Relaxed surfaces of Zr2Nb2C3 (C2/m)

Miller indices refer to the conventional cell with roughly a = 11.0 Å, b = 3.3 Å, c = 5.6 Å, beta = 103.8°. A slab's termination, or an adsorbate's site, needn't be the most stable one. Unless it was free, the lattice is the bulk crystal's, which may come from another functional.

A (001) slab with CZr2 beyond the crystal's formula (7 C, 4 Nb and 6 Zr atoms), relaxed in r2SCAN:
17
Lattice="3.2727 0 0 1.6363 5.4837 0 0 0 27.2456" pbc="T T F"
Zr 1.637 0.01 7.64
C 3.273 1.351 8.207
Zr 1.637 2.811 9.058
C 3.273 4.453 9.584
Nb 3.273 0.289 10.204
Nb 3.273 3.748 11.71
C 1.636 5.075 12.262
Zr 1.636 1.203 12.886
C 3.273 2.69 13.623
Zr 1.636 4.177 14.36
C 1.636 0.305 14.984
Nb 3.272 1.632 15.535
Nb 3.272 5.091 17.041
C 3.272 0.928 17.662
Zr 1.636 2.57 18.188
C 3.272 4.03 19.039
Zr 1.636 5.37 19.606

A (001) slab (6 C, 4 Nb and 4 Zr atoms), relaxed in r2SCAN:
14
Lattice="3.2727 0 0 1.6363 5.4837 0 0 0 24.1907" pbc="T T F"
Nb 3.273 2.37 7.62
C 1.636 3.667 7.993
Zr 3.273 5.259 8.69
C 3.273 1.334 9.365
Zr 1.636 2.805 10.229
C 3.273 4.415 10.771
Nb 3.273 0.273 11.307
Nb 3.273 3.762 12.884
C 1.636 5.105 13.42
Zr 1.636 1.231 13.962
C 3.273 2.702 14.826
Zr 1.636 4.26 15.501
C 1.636 0.368 16.198
Nb 3.273 1.665 16.57

A (001) slab with CZr2 beyond the crystal's formula (16 C, 10 Nb and 12 Zr atoms), relaxed in r2SCAN:
38
Lattice="3.2727 0 0 0 10.9675 0 0 0 29.5721" pbc="T T F"
Nb 0 2.463 7.652
C 1.636 3.739 7.985
Zr 1.636 10.914 8.733
Zr 0 5.369 8.766
C 0 1.358 9.399
C 1.636 6.823 9.364
Zr 0 8.229 10.191
Zr 1.636 2.862 10.254
C 1.636 9.905 10.712
C 0 4.47 10.809
Nb 0 0.254 11.313
Nb 1.636 5.79 11.357
Nb 0 3.754 12.901
Nb 1.636 9.218 12.855
C 1.636 5.089 13.439
C 0 10.555 13.402
Zr 1.636 1.191 14.026
Zr 0 6.685 14.063
C 0 2.69 14.786
C 1.636 8.174 14.786
Zr 1.636 4.19 15.546
Zr 0 9.663 15.509
C 1.636 0.291 16.133
C 0 5.793 16.17
Nb 0 1.626 16.671
Nb 1.636 7.13 16.717
Nb 1.636 10.558 18.215
Nb 0 5.126 18.259
C 0 0.91 18.763
C 1.636 6.443 18.86
Zr 1.636 2.519 19.318
Zr 0 8.119 19.381
C 0 4.022 20.173
C 1.636 9.525 20.208
Zr 0 0.012 20.806
Zr 1.636 5.434 20.839
C 1.636 1.641 21.588
Nb 0 2.917 21.92

A (001) slab with Zr2 beyond the crystal's formula (12 C, 8 Nb and 10 Zr atoms), relaxed in r2SCAN:
30
Lattice="3.2727 0 0 0 10.9675 0 0 0 27.2456" pbc="T T F"
Zr 0 5.476 7.679
C 1.636 6.813 8.22
Zr 1.636 2.86 9.218
Zr 0 8.238 9.184
C 1.636 9.914 9.536
C 0 4.41 9.608
Nb 0 0.178 10.126
Nb 1.636 5.769 10.244
Nb 0 3.75 11.735
Nb 1.636 9.183 11.706
C 0 10.564 12.196
C 1.636 5.079 12.319
Zr 1.636 1.19 12.843
Zr 0 6.665 12.911
C 0 2.69 13.623
C 1.636 8.174 13.623
Zr 0 9.683 14.335
Zr 1.636 4.191 14.402
C 1.636 0.302 14.927
C 0 5.784 15.05
Nb 0 1.63 15.511
Nb 1.636 7.165 15.54
Nb 1.636 10.579 17.001
Nb 0 5.203 17.119
C 0 0.97 17.638
C 1.636 6.433 17.71
Zr 1.636 2.52 18.028
Zr 0 8.11 18.062
C 1.636 9.535 19.026
Zr 0 10.872 19.567

A (001) slab with C2Nb2Zr4 beyond the crystal's formula (14 C, 10 Nb and 12 Zr atoms), relaxed in r2SCAN:
36
Lattice="3.2727 0 0 0 10.9675 0 0 0 29.5721" pbc="T T F"
Nb 0 2.456 7.652
C 1.636 3.799 8.033
Zr 0 5.265 8.739
Zr 1.636 10.891 8.724
C 0 1.349 9.388
Zr 1.636 2.843 10.251
Zr 0 8.285 10.354
C 1.636 9.854 10.705
C 0 4.444 10.801
Nb 0 0.253 11.309
Nb 1.636 5.766 11.368
Nb 0 3.744 12.882
Nb 1.636 9.215 12.861
C 1.636 5.097 13.415
C 0 10.566 13.416
Zr 1.636 1.188 14.042
Zr 0 6.68 14.066
C 0 2.69 14.786
C 1.636 8.174 14.786
Zr 1.636 4.192 15.53
Zr 0 9.668 15.506
C 1.636 0.283 16.157
C 0 5.782 16.156
Nb 0 1.636 16.69
Nb 1.636 7.133 16.711
Nb 1.636 10.582 18.204
Nb 0 5.128 18.263
C 0 0.937 18.771
C 1.636 6.494 18.867
Zr 0 8.063 19.219
Zr 1.636 2.538 19.321
C 0 4.032 20.185
Zr 0 0.115 20.833
Zr 1.636 5.457 20.848
C 1.636 1.581 21.539
Nb 0 2.924 21.92

A (31-1) slab (12 C, 8 Nb and 8 Zr atoms), relaxed in r2SCAN:
28
Lattice="6.4404 0 0 2.8005 6.397 0 0 0 22.348" pbc="T T F"
C 2.949 3.192 7.639
C 6.261 3.188 7.609
C 2.819 6.396 7.569
Zr 4.683 1.548 7.735
Nb 1.311 1.725 7.71
Zr 4.544 4.824 7.746
Nb 7.899 4.687 7.87
Nb 6.173 3.23 9.856
Zr 0.116 0.023 10.016
C 4.765 1.561 9.973
C 4.59 4.761 10.006
C 7.768 4.766 10.003
Zr 3.016 3.107 10.058
Nb 6.191 6.276 10.137
Nb 4.501 4.816 12.211
Zr 4.876 1.588 12.29
Zr 7.776 4.673 12.332
C 2.924 6.326 12.345
C 6.103 6.332 12.342
C 3.127 3.135 12.375
Nb 1.719 1.466 12.492
Nb 6.433 0.008 14.478
Nb 6.581 2.971 14.638
Zr 3.208 3.147 14.613
Zr 6.148 6.269 14.602
C 1.631 1.507 14.739
C 4.943 1.504 14.709
C 7.873 4.697 14.779

A (31-1) slab with H added as an adsorbate (12 C, 1 H, 8 Nb and 8 Zr atoms), relaxed in r2SCAN with the first 14 atoms held:
29
Lattice="6.4404 0 0 2.8005 6.397 0 0 0 22.348" pbc="T T F"
C 2.819 6.396 6.319
C 2.949 3.192 6.389
C 6.261 3.188 6.359
Zr 4.683 1.548 6.485
Nb 1.311 1.725 6.46
Zr 4.544 4.824 6.496
Nb 7.899 4.687 6.62
Nb 6.173 3.23 8.606
C 4.765 1.561 8.723
Zr 0.116 0.023 8.766
Zr 3.016 3.107 8.808
C 4.59 4.761 8.756
C 7.768 4.766 8.753
Nb 6.191 6.276 8.887
Nb 4.504 4.816 10.917
Zr 4.888 1.584 11.05
C 3.13 3.134 11.126
Zr 7.771 4.662 11.081
C 2.927 6.315 11.098
C 6.106 6.329 11.105
Nb 1.724 1.465 11.245
Nb 2.804 6.375 13.243
Nb 6.609 2.93 13.417
Zr 3.23 3.165 13.365
Zr 6.146 6.28 13.361
C 1.653 1.511 13.475
C 4.943 1.515 13.486
C 7.848 4.68 13.524
H 4.282 5.067 13.856

A (31-1) slab with H added as an adsorbate (12 C, 1 H, 8 Nb and 8 Zr atoms), relaxed in r2SCAN with the first 14 atoms held:
29
Lattice="6.4404 0 0 2.8005 6.397 0 0 0 22.348" pbc="T T F"
C 2.819 6.396 6.319
C 2.949 3.192 6.389
C 6.261 3.188 6.359
Zr 4.683 1.548 6.485
Nb 1.311 1.725 6.46
Zr 4.544 4.824 6.496
Nb 7.899 4.687 6.62
Nb 6.173 3.23 8.606
C 4.765 1.561 8.723
Zr 0.116 0.023 8.766
Zr 3.016 3.107 8.808
C 4.59 4.761 8.756
C 7.768 4.766 8.753
Nb 6.191 6.276 8.887
Nb 4.502 4.817 10.931
Zr 4.887 1.593 11.039
C 3.13 3.134 11.137
Zr 7.767 4.654 11.088
C 2.921 6.33 11.092
C 6.106 6.326 11.103
Nb 1.735 1.461 11.251
Nb 6.42 0.031 13.223
C 4.954 1.486 13.44
Nb 6.575 3 13.439
Zr 3.249 3.146 13.386
Zr 6.135 6.215 13.367
C 1.652 1.488 13.486
C 7.931 4.705 13.532
H 5.12 4.288 14.112

A (31-1) slab with S added as an adsorbate (12 C, 8 Nb, 1 S and 8 Zr atoms), relaxed in r2SCAN with the first 14 atoms held:
29
Lattice="6.4404 0 0 2.8005 6.397 0 0 0 22.348" pbc="T T F"
C 2.819 6.396 6.319
C 2.949 3.192 6.389
C 6.261 3.188 6.359
Zr 4.683 1.548 6.485
Nb 1.311 1.725 6.46
Zr 4.544 4.824 6.496
Nb 7.899 4.687 6.62
Nb 6.173 3.23 8.606
C 4.765 1.561 8.723
Zr 0.116 0.023 8.766
Zr 3.016 3.107 8.808
C 4.59 4.761 8.756
C 7.768 4.766 8.753
Nb 6.191 6.276 8.887
Nb 4.497 4.822 10.919
Zr 4.899 1.592 11.059
C 3.125 3.13 11.13
Zr 7.762 4.66 11.089
C 2.927 6.323 11.12
C 6.109 6.331 11.099
Nb 1.734 1.461 11.239
Nb 2.839 6.374 13.268
C 4.979 1.457 13.442
Zr 3.207 3.14 13.392
C 7.882 4.691 13.446
Zr 6.156 6.258 13.378
C 1.622 1.541 13.476
Nb 6.526 3.007 13.501
S 4.698 4.683 14.79

A (31-1) slab (12 C, 8 Nb and 8 Zr atoms), relaxed in HSE06+D4 with the first 14 atoms held:
28
Lattice="6.4404 0 0 2.8005 6.397 0 0 0 22.348" pbc="T T F"
C 2.819 6.396 6.319
C 2.949 3.192 6.389
C 6.261 3.188 6.359
Zr 4.683 1.548 6.485
Nb 1.311 1.725 6.46
Zr 4.544 4.824 6.496
Nb 7.899 4.687 6.62
Nb 6.173 3.23 8.606
C 4.765 1.561 8.723
Zr 0.116 0.023 8.766
Zr 3.016 3.107 8.808
C 4.59 4.761 8.756
C 7.768 4.766 8.753
Nb 6.191 6.276 8.887
Nb 4.502 4.82 10.935
Zr 4.865 1.582 11.006
Zr 7.792 4.692 11.047
C 3.131 3.137 11.087
C 2.931 6.33 11.06
C 6.103 6.329 11.062
Nb 1.724 1.459 11.211
Nb 6.437 0.022 13.173
Nb 6.595 2.966 13.31
Zr 3.196 3.141 13.301
Zr 6.168 6.275 13.296
C 1.629 1.503 13.435
C 4.953 1.507 13.395
C 7.872 4.693 13.459

A (31-1) slab with H added as an adsorbate (12 C, 1 H, 8 Nb and 8 Zr atoms), relaxed in HSE06+D4 with the first 14 atoms held:
29
Lattice="6.4404 0 0 2.8005 6.397 0 0 0 22.348" pbc="T T F"
C 2.819 6.396 6.319
C 2.949 3.192 6.389
C 6.261 3.188 6.359
Zr 4.683 1.548 6.485
Nb 1.311 1.725 6.46
Zr 4.544 4.824 6.496
Nb 7.899 4.687 6.62
Nb 6.173 3.23 8.606
C 4.765 1.561 8.723
Zr 0.116 0.023 8.766
Zr 3.016 3.107 8.808
C 4.59 4.761 8.756
C 7.768 4.766 8.753
Nb 6.191 6.276 8.887
Nb 4.507 4.818 10.908
Zr 4.884 1.586 11.008
Zr 7.777 4.673 11.041
C 3.131 3.138 11.087
C 2.93 6.324 11.059
C 6.106 6.334 11.069
Nb 1.729 1.464 11.206
Nb 6.441 0.007 13.164
Zr 3.208 3.141 13.298
H 4.359 4.999 13.302
Zr 6.175 6.304 13.295
C 1.646 1.503 13.433
C 4.955 1.541 13.42
Nb 6.617 2.933 13.353
C 7.862 4.687 13.463

A (31-1) slab with H added as an adsorbate (12 C, 1 H, 8 Nb and 8 Zr atoms), relaxed in HSE06+D4 with the first 14 atoms held:
29
Lattice="6.4404 0 0 2.8005 6.397 0 0 0 22.348" pbc="T T F"
C 2.819 6.396 6.319
C 2.949 3.192 6.389
C 6.261 3.188 6.359
Zr 4.683 1.548 6.485
Nb 1.311 1.725 6.46
Zr 4.544 4.824 6.496
Nb 7.899 4.687 6.62
Nb 6.173 3.23 8.606
C 4.765 1.561 8.723
Zr 0.116 0.023 8.766
Zr 3.016 3.107 8.808
C 4.59 4.761 8.756
C 7.768 4.766 8.753
Nb 6.191 6.276 8.887
Nb 4.501 4.818 10.902
Zr 4.882 1.585 11.006
C 3.13 3.135 11.1
Zr 7.775 4.667 11.054
C 2.929 6.335 11.061
C 6.106 6.325 11.076
Nb 1.743 1.456 11.218
Nb 6.421 0.046 13.173
Zr 3.234 3.138 13.33
Zr 6.158 6.232 13.311
C 1.651 1.489 13.431
C 4.961 1.5 13.382
Nb 6.582 3.002 13.365
C 7.936 4.707 13.471
H 5.111 4.301 13.964

A (31-1) slab with S added as an adsorbate (12 C, 8 Nb, 1 S and 8 Zr atoms), relaxed in HSE06+D4 with the first 14 atoms held:
29
Lattice="6.4404 0 0 2.8005 6.397 0 0 0 22.348" pbc="T T F"
C 2.819 6.396 6.319
C 2.949 3.192 6.389
C 6.261 3.188 6.359
Zr 4.683 1.548 6.485
Nb 1.311 1.725 6.46
Zr 4.544 4.824 6.496
Nb 7.899 4.687 6.62
Nb 6.173 3.23 8.606
C 4.765 1.561 8.723
Zr 0.116 0.023 8.766
Zr 3.016 3.107 8.808
C 4.59 4.761 8.756
C 7.768 4.766 8.753
Nb 6.191 6.276 8.887
Nb 4.49 4.822 10.897
Zr 4.893 1.577 11.029
C 3.127 3.128 11.093
Zr 7.763 4.666 11.055
C 2.927 6.323 11.081
C 6.111 6.325 11.071
Nb 1.739 1.455 11.204
Nb 2.843 6.371 13.207
Zr 3.203 3.126 13.334
Zr 6.166 6.264 13.32
C 1.623 1.533 13.426
C 4.989 1.456 13.388
Nb 6.54 2.994 13.423
C 7.883 4.686 13.396
S 4.692 4.684 14.683

A (51-2) slab (21 C, 14 Nb and 14 Zr atoms), relaxed in r2SCAN:
49
Lattice="6.9832 0 0 -1.816 8.3852 0 0 0 26.1279" pbc="T T F"
Zr 5.099 7.59 7.617
C 0.165 6.862 7.784
C 4.394 5.6 8.07
Nb 2.214 6.216 8.176
Nb -0.5 5.03 8.362
C 1.54 4.258 8.522
Zr 3.654 3.543 8.828
Zr 0.747 2.18 9.236
C 2.854 1.425 9.369
C 6.966 0.014 9.669
Nb 4.848 0.598 9.738
Nb 0.287 7.825 9.742
C 2.293 6.99 10.162
Zr 4.446 6.231 10.421
Zr 1.457 4.885 10.856
C 3.618 4.12 11.026
C 0.769 2.708 11.406
Nb 5.658 3.32 11.398
Nb 2.874 2.116 11.477
C 4.897 1.32 11.792
Zr 0.062 0.558 12.009
Zr 2.236 7.598 12.441
C 4.385 6.844 12.669
Nb 3.631 4.825 13.073
C 1.534 5.441 13.064
Nb -0.564 6.057 13.055
C 5.666 4.039 13.459
Zr 0.832 3.285 13.687
Zr 4.822 1.939 14.119
C -0.014 1.178 14.336
Nb 2.009 0.382 14.651
Nb 4.393 7.563 14.729
C 2.298 8.175 14.722
C -0.55 6.762 15.102
Zr 1.61 5.998 15.272
Zr 5.604 4.652 15.707
C 0.774 3.892 15.966
Nb 0.036 1.9 16.39
Nb 2.781 3.058 16.386
C 4.901 2.484 16.459
C 2.029 1.072 16.759
Zr 4.136 0.317 16.891
Zr -0.586 7.339 17.3
C 1.528 6.624 17.606
Nb 3.567 5.853 17.766
Nb 0.853 4.667 17.951
C 5.657 5.282 18.058
C 2.902 4.021 18.344
Zr 4.952 3.292 18.51

A (31-3) slab (21 C, 14 Nb and 14 Zr atoms), relaxed in r2SCAN:
49
Lattice="7.36 0 0 0.1907 8.3755 0 0 0 26.4073" pbc="T T F"
Nb 6.581 1.664 7.625
C 4.639 1.15 7.818
Zr 2.342 0.675 8.156
C 0.21 8.349 8.425
Nb 1.333 3.562 9.105
Zr 5.353 7.755 9.06
C 6.696 3.001 9.214
C 3.081 7.244 9.29
Nb 1.082 6.725 9.552
Zr 4.443 2.492 9.671
C 2.184 1.902 10.022
Zr 7.374 1.144 10.577
Nb 3.538 5.531 10.648
C 1.457 4.923 10.769
C 5.072 0.701 10.884
Nb 2.963 0.124 11.138
Zr 6.564 4.371 11.2
C 4.368 3.755 11.61
Zr 2.154 3.09 12.044
Nb 5.758 7.371 12.211
C 7.231 2.575 12.428
C 3.667 6.773 12.4
Nb 5.147 1.964 12.645
Zr 1.39 6.26 12.796
C 6.548 5.605 13.204
Zr 4.347 4.951 13.612
Nb 0.399 0.871 13.763
C 5.675 0.26 13.98
C 2.07 4.437 14.007
Nb 7.339 3.84 14.196
Zr 3.583 8.121 14.363
C 1.369 7.456 14.798
Zr 6.533 6.84 15.207
Nb 2.583 2.711 15.269
C 0.474 2.134 15.523
C 4.28 6.287 15.638
Zr 5.533 1.692 15.83
Nb 2.199 5.68 15.76
C 3.363 0.933 16.385
Zr 1.103 0.344 16.736
Nb 4.655 4.486 16.855
C 2.656 3.967 17.117
C 6.401 8.209 17.193
Zr 0.384 3.456 17.347
Nb 4.404 7.649 17.302
C 5.527 2.862 17.982
Zr 3.204 2.16 18.252
C 0.907 1.685 18.589
Nb 6.325 1.172 18.782

A (20-1) slab (12 C, 8 Nb and 8 Zr atoms), relaxed in r2SCAN:
28
Lattice="3.2727 0 0 1.6363 6.7887 0 0 0 31.3178" pbc="T T F"
Zr 3.273 6.455 7.687
C 3.273 4.343 8.244
Nb 3.273 2.252 8.827
C 3.273 0.03 9.102
Nb 1.636 4.644 9.512
C 1.636 2.56 10.187
Zr 1.636 0.372 10.789
Zr 3.273 3.019 11.882
C 3.273 0.807 12.429
Nb 1.636 5.502 13.161
C 1.636 3.341 13.492
Nb 1.636 1.183 13.804
C 3.273 5.886 14.543
Zr 3.273 3.674 15.128
Zr 1.636 6.356 16.189
C 1.636 4.144 16.775
Nb 1.636 2.058 17.513
C 3.273 6.688 17.825
Nb 3.273 4.527 18.157
C 3.273 2.433 18.889
Zr 3.273 0.221 19.436
Zr 1.636 2.869 20.529
C 1.636 0.68 21.131
Nb 3.273 5.385 21.806
C 3.273 3.211 22.216
Nb 3.273 0.988 22.49
C 1.636 5.686 23.073
Zr 1.636 3.574 23.631

A (110) slab (12 C, 8 Nb and 8 Zr atoms), relaxed in r2SCAN:
28
Lattice="5.5469 0 0 -1.3298 5.566 0 0 0 26.7641" pbc="T T F"
Zr 4.522 0.746 7.667
C 0.794 1.895 7.996
Nb 2.484 3.174 8.398
C 4.119 4.64 8.635
Nb 1.592 0.409 9.15
C 3.48 1.576 9.439
Zr -0.273 2.94 9.818
Zr 3.123 5.353 10.675
C 0.75 1.084 11.046
Nb 2.621 2.224 11.346
C 4.223 3.648 11.821
Nb 0.255 5.064 12.268
C 3.469 0.628 12.607
Zr -0.24 1.95 12.993
Zr 3.128 4.372 13.771
C 0.748 0.128 14.157
Nb 2.632 1.258 14.496
C 4.211 2.674 14.944
Nb 0.266 4.098 15.418
C 2.137 5.238 15.718
Zr 5.311 0.968 16.089
Zr 3.161 3.381 16.946
C -0.593 4.746 17.325
Nb 2.625 0.346 17.614
C 4.316 1.682 18.129
Nb 0.403 3.147 18.366
C 2.093 4.426 18.768
Zr 5.242 0.009 19.098

A (20-3) slab (18 C, 12 Nb and 12 Zr atoms), relaxed in r2SCAN:
42
Lattice="3.2727 0 0 1.6363 16.036 0 0 0 27.0755" pbc="T T F"
Nb 1.636 6.75 7.604
Zr 3.273 4.057 7.916
C 3.273 7.865 8.356
C 1.636 5.171 8.931
Nb 3.273 11.92 9.438
C 3.273 2.593 9.533
Zr 1.636 9.14 9.575
Zr 3.273 6.341 10.203
C 1.636 13.006 10.222
Nb 1.636 3.563 10.434
C 3.273 10.353 10.74
Nb 3.273 1.181 11.181
C 1.636 7.64 11.262
Zr 3.273 14.292 11.43
Zr 1.636 11.453 12.038
C 1.636 2.176 12.134
Nb 3.273 8.7 12.219
C 1.636 15.488 12.559
Nb 1.636 6.27 13.023
C 3.273 12.783 13.098
Zr 3.273 3.497 13.308
Zr 1.636 0.591 13.767
C 3.273 7.341 13.978
Nb 1.636 13.854 14.053
C 1.636 4.636 14.517
C 3.273 1.912 14.941
Nb 3.273 11.425 14.856
Zr 1.636 8.671 15.038
Zr 3.273 5.832 15.646
C 1.636 12.485 15.814
Nb 1.636 2.907 15.894
C 3.273 9.771 16.335
Nb 3.273 0.526 16.641
C 1.636 7.118 16.853
Zr 3.273 13.783 16.872
C 1.636 1.495 17.543
Zr 1.636 10.985 17.5
Nb 3.273 8.204 17.638
C 1.636 14.953 18.144
C 3.273 12.259 18.72
Zr 1.636 0.031 19.16
Nb 1.636 13.374 19.472

A (310) slab (15 C, 10 Nb and 10 Zr atoms), relaxed in r2SCAN:
35
Lattice="5.5469 0 0 -1.3298 7.2389 0 0 0 26.6471" pbc="T T F"
Nb 1.435 6.596 7.735
C 2.345 4.837 7.927
Zr 3.172 2.717 8.312
C 4.224 0.559 8.43
Zr 4.063 5.782 8.984
C -0.597 3.596 9.166
Nb 0.239 1.684 9.528
Nb 1.283 4.534 9.801
C 2.149 2.531 10.291
Zr 3.122 0.396 10.576
C 2.904 5.592 10.922
Zr 3.953 3.543 11.297
C 4.972 1.42 11.519
Nb -1.071 6.683 11.941
Nb 1.304 2.285 12.282
C 2.142 0.318 12.718
Zr 1.789 5.436 12.986
C 2.887 3.381 13.324
Zr 3.986 1.326 13.661
C 3.633 6.444 13.929
Nb 4.47 4.477 14.366
Nb 1.298 0.079 14.706
C 0.803 5.342 15.128
Zr 1.822 3.219 15.351
C 2.871 1.17 15.725
Zr 2.652 6.366 16.071
C 3.625 4.231 16.356
Nb 4.491 2.228 16.846
Nb -0.011 5.078 17.119
C 0.825 3.166 17.482
Zr 1.712 0.98 17.663
C 1.551 6.203 18.217
Zr 2.602 4.045 18.336
C 3.43 1.925 18.72
Nb 4.34 0.166 18.913

A (31-2) slab (18 C, 12 Nb and 12 Zr atoms), relaxed in r2SCAN:
42
Lattice="6.9832 0 0 2.0997 7.0542 0 0 0 25.9265" pbc="T T F"
C 0.88 2.244 7.632
Nb 7.803 4.233 7.557
Zr 2.804 6.951 7.888
C 2.835 4.55 8.004
Zr 2.918 2.211 8.459
C 4.901 6.921 8.559
Nb 4.862 4.845 8.724
C 6.942 4.655 9.472
Nb 6.939 6.814 9.47
Zr 6.899 2.332 9.765
C 6.958 0.008 9.976
Zr 2.163 4.733 10.306
C 2.077 2.371 10.535
Nb 2.077 0.172 10.639
Nb 4.121 2.303 11.412
C 4.123 0.122 11.471
Zr 6.159 4.82 11.733
C 6.211 2.498 11.983
Zr 6.282 0.175 12.228
Nb 1.335 2.695 12.547
C 8.301 4.875 12.494
C 3.365 2.642 13.432
Nb 3.348 4.823 13.38
Zr 3.284 0.288 13.698
C 5.455 5.019 13.944
Zr 5.506 2.697 14.193
C 5.443 0.341 14.455
Nb 7.545 5.214 14.514
Nb 0.506 0.291 15.288
C 2.606 5.146 15.392
Zr 2.52 2.784 15.621
C 2.608 0.455 15.95
Zr 4.767 5.185 16.162
Nb 4.726 0.703 16.457
C 4.724 2.863 16.455
Nb 6.803 2.672 17.203
C 6.765 0.596 17.367
Zr 1.765 5.306 17.468
C 1.847 2.967 17.922
Zr 1.878 0.566 18.038
C 3.802 5.273 18.294
Nb 3.863 3.284 18.37

A (40-3) slab (21 C, 14 Nb and 14 Zr atoms), relaxed in r2SCAN:
49
Lattice="3.2727 0 0 1.6363 17.47 0 0 0 28.1475" pbc="T T F"
Zr 1.636 10.192 7.683
Nb 3.273 12.842 8.238
C 1.636 8.285 8.747
C 3.273 10.923 9.001
C 1.636 13.652 9.294
Zr 3.273 3.624 9.383
Nb 1.636 6.419 9.832
Nb 3.273 8.912 9.907
C 3.273 1.728 10.451
Zr 1.636 11.627 10.574
C 1.636 4.336 10.659
Zr 3.273 14.49 10.875
C 3.273 7.06 11.076
Nb 1.636 2.34 11.61
Nb 1.636 17.321 11.55
C 3.273 12.533 11.997
Zr 3.273 5.09 12.207
C 1.636 15.248 12.324
Zr 1.636 7.92 12.6
C 1.636 0.483 12.779
Nb 3.273 10.669 13.217
Nb 1.636 13.23 13.232
C 1.636 5.911 13.682
Zr 3.273 15.946 13.827
C 3.273 8.639 14.074
Zr 3.273 1.332 14.321
C 1.636 11.368 14.465
Nb 1.636 4.048 14.916
Nb 3.273 6.609 14.93
C 1.636 16.795 15.369
Zr 1.636 9.358 15.547
C 1.636 2.03 15.823
Zr 3.273 12.188 15.94
C 3.273 4.746 16.15
Nb 1.636 14.938 16.538
Nb 3.273 17.427 16.597
C 3.273 10.218 17.072
Zr 3.273 2.788 17.273
C 1.636 12.943 17.489
Zr 1.636 5.651 17.574
C 3.273 15.551 17.697
Nb 3.273 8.366 18.241
Nb 1.636 10.859 18.315
Zr 3.273 13.654 18.764
C 1.636 3.626 18.854
C 3.273 6.355 19.146
C 1.636 8.993 19.401
Nb 3.273 4.436 19.909
Zr 1.636 7.086 20.464
